Relaxed structures: P63/mmc C(0001) on I4/mmm BaO2(001)

17 cells of C(0001) on 6 of BaO2(001), with [7-5-20] along [120]; the film is strained by +1.6% and −4.5% in the plane and −0.3% along its normal. The learned potential PET-MAD placed the film on the substrate, for up to three pairs of terminations. DFT then relaxed up to 6 Å on each side of the interface, with the rest of the substrate held and the rest of the film rigid, and the same atoms of each slab alone.

The strained slab of P63/mmc C(0001) alone (C136), relaxed in r2SCAN+rVV10:
136
Lattice="3.7904 7.5807 0 -7.5807 7.5807 0 0 0 24" pbc="T T F"
C -0.315 0.944 7.044
C -1.43 1.817 7.044
C 1.243 2.725 7.044
C -1.209 3.169 7.044
C 0.131 3.602 7.044
C -2.32 4.049 7.044
C 0.357 4.953 7.044
C -2.098 5.402 7.044
C 1.697 5.388 7.044
C -4.553 5.847 7.044
C -0.756 5.828 7.044
C -3.212 6.277 7.044
C -5.662 6.727 7.044
C 1.916 6.741 7.044
C -0.54 7.182 7.044
C 3.256 7.172 7.044
C -2.988 7.629 7.044
C 0.801 7.613 7.044
C -5.441 8.08 7.044
C -1.648 8.063 7.044
C -4.099 8.508 7.044
C -6.555 8.954 7.044
C 1.02 8.967 7.043
C -1.43 9.416 7.044
C -0.09 9.847 7.044
C -3.883 9.862 7.044
C -2.542 10.293 7.043
C -4.997 10.737 7.044
C 0.13 11.199 7.045
C -2.324 11.645 7.044
C -4.774 12.089 7.044
C -0.983 12.076 7.043
C -3.435 12.524 7.044
C -3.212 13.877 7.044
C -0.178 0.913 10.381
C 0.044 2.265 10.381
C -2.407 2.714 10.381
C -1.066 3.145 10.381
C -3.521 3.589 10.381
C 1.609 4.051 10.381
C -0.849 4.499 10.381
C -3.302 4.942 10.381
C 0.494 4.924 10.381
C -1.962 5.374 10.381
C -4.413 5.819 10.381
C 0.711 6.277 10.381
C -1.742 6.727 10.381
C 2.051 6.71 10.381
C -4.194 7.173 10.381
C -0.401 7.154 10.381
C -6.647 7.617 10.381
C -2.853 7.604 10.381
C -5.307 8.048 10.381
C 2.271 8.063 10.381
C -0.177 8.506 10.381
C 1.162 8.943 10.381
C -2.628 8.955 10.381
C -5.087 9.401 10.381
C -1.288 9.386 10.381
C -3.745 9.827 10.381
C -6.198 10.28 10.381
C -1.072 10.741 10.381
C -3.524 11.18 10.381
C -2.185 11.616 10.381
C -4.632 12.062 10.381
C -1.962 12.968 10.381
C -4.415 13.416 10.381
C -3.074 13.844 10.381
C -0.248 0.891 13.721
C -1.363 1.769 13.721
C 1.312 2.675 13.721
C -1.14 3.121 13.721
C 0.198 3.552 13.721
C -2.255 3.998 13.721
C 0.421 4.904 13.721
C 1.759 5.336 13.721
C -2.032 5.35 13.721
C -4.485 5.796 13.721
C -0.694 5.782 13.721
C -3.146 6.228 13.721
C -5.599 6.674 13.721
C 1.981 6.688 13.721
C -0.471 7.134 13.721
C 3.32 7.12 13.721
C -2.924 7.58 13.721
C 0.867 7.566 13.721
C -5.376 8.026 13.721
C -1.586 8.012 13.721
C -4.038 8.457 13.721
C -6.491 8.903 13.721
C 1.09 8.918 13.721
C -1.363 9.364 13.721
C -3.816 9.81 13.721
C -0.025 9.795 13.721
C -2.478 10.241 13.721
C -4.93 10.687 13.721
C 0.198 11.147 13.721
C -2.255 11.593 13.721
C -4.707 12.039 13.721
C -0.917 12.025 13.721
C -3.369 12.471 13.721
C -3.147 13.823 13.721
C -0.252 0.987 17.303
C -0.029 2.34 17.303
C -2.482 2.785 17.303
C 1.309 2.771 17.303
C -1.144 3.217 17.303
C -3.597 3.663 17.303
C 1.531 4.123 17.303
C -0.921 4.569 17.303
C -3.374 5.015 17.303
C 0.417 5 17.303
C -2.036 5.446 17.303
C -4.488 5.892 17.303
C 0.639 6.353 17.303
C -1.813 6.799 17.303
C 1.978 6.784 17.303
C -4.266 7.245 17.303
C -0.475 7.23 17.303
C -6.718 7.691 17.303
C -2.928 7.676 17.303
C -5.38 8.122 17.303
C 2.2 8.137 17.303
C -0.252 8.582 17.303
C -2.705 9.028 17.303
C 1.086 9.014 17.303
C -5.157 9.474 17.303
C -1.367 9.46 17.303
C -3.819 9.906 17.303
C -1.144 10.812 17.303
C -3.597 11.258 17.303
C -2.259 11.689 17.303
C -4.711 12.135 17.303
C -2.036 13.042 17.303
C -4.489 13.488 17.303
C -3.151 13.919 17.303
